Relaxed structures: In0.1875Al0.8125As0.3125P0.6875/In0.1875Al0.0625Ga0.75P on GaAs(110)

Each layer is strained to the substrate's lattice, and an alloy is one quasirandom cell.

Bulk In0.1875Al0.8125As0.3125P0.6875, strained in its (110) plane (13 Al, 5 As, 3 In and 11 P atoms), relaxed in r2SCAN+rVV10:
32
Lattice="7.9917 0 0 0 11.302 0 0 0 7.8732" pbc="T T T"
P 5.886 9.937 0.899
In 0.016 0.015 0.976
Al 3.983 0.028 0.969
P 2.103 4.102 0.983
P 5.887 4.12 0.989
In 0.014 5.536 0.964
Al 3.977 5.564 1.009
P 2.109 9.846 0.992
P 3.995 1.398 2.95
Al 2.027 2.772 2.94
P 3.894 6.956 2.947
In 5.922 8.474 2.942
P 0.002 1.506 3.031
Al 5.963 2.799 2.979
As 0.1 7.073 3.033
Al 2.075 8.504 2.977
Al 0.065 0.079 4.926
Al 3.944 0.07 4.929
As 2.012 4.213 4.929
P 5.972 4.226 4.915
Al 4.021 5.619 4.895
Al 7.958 5.591 4.94
P 2.02 9.95 4.911
As 5.99 10.044 5.007
P 0.008 1.527 6.809
As 7.988 7.163 6.809
P 3.982 1.418 6.888
Al 2.031 2.781 6.907
Al 5.954 2.809 6.862
As 3.995 7.042 6.894
Al 2.035 8.544 6.864
Al 5.957 8.522 6.905

A superlattice of the two layers (28 Al, 10 As, 24 Ga, 12 In and 54 P atoms), relaxed in r2SCAN:
128
Lattice="7.9917 0 0 0 11.302 0 0 0 31.1769" pbc="T T T"
P 5.888 9.906 0.841
P 2.104 4.118 0.937
In 0.032 5.59 0.946
Al 3.958 5.625 0.992
P 2.108 9.782 1.028
In 0.036 11.263 1.011
Al 3.961 11.281 0.98
P 5.883 4.237 1.132
P 3.994 1.396 2.938
Al 2.027 2.78 2.907
In 5.916 8.479 2.921
P 7.989 1.512 3.026
Al 5.958 2.812 3.021
P 3.882 6.968 2.961
As 0.101 7.084 3.048
Al 2.072 8.503 3.027
Al 0.059 0.096 4.931
Al 3.942 0.085 4.932
As 2.011 4.208 4.913
Al 4.019 5.616 4.896
Al 7.955 5.588 4.942
P 2.015 9.974 4.931
P 5.97 4.227 4.953
As 5.985 10.053 4.993
P 0.004 1.535 6.816
As 7.988 7.17 6.805
P 3.982 1.425 6.894
Al 2.029 2.786 6.904
Al 5.952 2.813 6.885
As 3.991 7.049 6.888
Al 5.953 8.531 6.899
Al 2.033 8.552 6.867
In 0.013 0.014 8.849
Al 3.982 0.032 8.844
In 0.012 5.548 8.836
P 5.883 9.935 8.779
P 2.101 4.109 8.854
P 5.885 4.132 8.869
Al 3.974 5.572 8.878
P 2.108 9.852 8.864
P 3.996 1.405 10.822
Al 2.026 2.776 10.812
Al 5.963 2.804 10.845
P 3.892 6.962 10.815
Al 2.076 8.511 10.843
In 5.921 8.481 10.839
P -0.001 1.512 10.897
As 0.103 7.078 10.913
Al 0.065 0.09 12.793
Al 3.941 0.083 12.806
As 2.016 4.204 12.814
P 5.973 4.232 12.769
Al 4.019 5.618 12.756
Al 7.962 5.588 12.815
P 2.02 9.965 12.764
As 5.987 10.057 12.914
P 0.007 1.531 14.674
Al 5.957 2.811 14.703
As 3.993 7.05 14.743
As 0 7.173 14.674
Al 2.037 8.552 14.7
P 3.989 1.415 14.773
Al 2.033 2.789 14.813
Al 5.956 8.524 14.812
Ga 3.999 -0.001 16.723
P 5.896 4.143 16.669
In 0 5.595 16.739
Al 3.997 5.594 16.743
P 2.095 9.857 16.684
In 7.987 11.3 16.698
P 2.097 4.151 16.751
P 5.895 9.85 16.762
Ga 5.968 2.815 18.636
P 3.993 7.064 18.636
Ga 2.032 8.467 18.623
P 3.999 1.402 18.669
P 0.001 1.504 18.73
Ga 2.03 2.805 18.703
P 0.009 7.173 18.709
Ga 5.964 8.468 18.69
P 5.991 4.361 20.445
Ga 0.02 5.689 20.549
P 2.015 9.882 20.533
Ga 0.024 11.27 20.545
P 2.016 4.277 20.58
Ga 3.987 5.668 20.55
P 5.987 9.915 20.58
Ga 3.984 11.25 20.551
P 0.106 1.417 22.403
In 5.969 2.797 22.439
P 0.001 7.155 22.414
P 3.908 1.306 22.483
Ga 2.041 2.799 22.463
P 3.998 7.045 22.49
Ga 2.032 8.456 22.457
Ga 5.962 8.46 22.468
P 2.1 4.153 24.423
In 0.02 5.634 24.436
Al 3.98 5.642 24.445
P 2.092 9.789 24.437
P 5.897 9.817 24.42
In 0.014 11.252 24.448
Ga 3.976 11.251 24.444
P 5.893 4.237 24.513
P 3.993 1.392 26.374
Ga 2.028 2.808 26.387
Ga 5.959 2.821 26.405
P 3.982 7.067 26.369
P 0.007 7.177 26.43
Ga 2.027 8.457 26.393
Ga 5.958 8.465 26.37
P 7.988 1.504 26.451
P 5.988 4.352 28.226
P 2.01 4.282 28.271
Ga 0.012 5.688 28.264
Ga 3.986 5.665 28.279
P 2.007 9.891 28.285
P 5.982 9.916 28.254
Ga 0.015 11.277 28.275
Ga 3.98 11.254 28.269
P 0.105 1.423 30.136
Ga 2.035 2.8 30.142
P 7.987 7.153 30.132
Ga 5.958 8.464 30.142
P 3.892 1.32 30.195
In 5.962 2.796 30.223
P 3.994 7.045 30.221
Ga 2.027 8.455 30.206
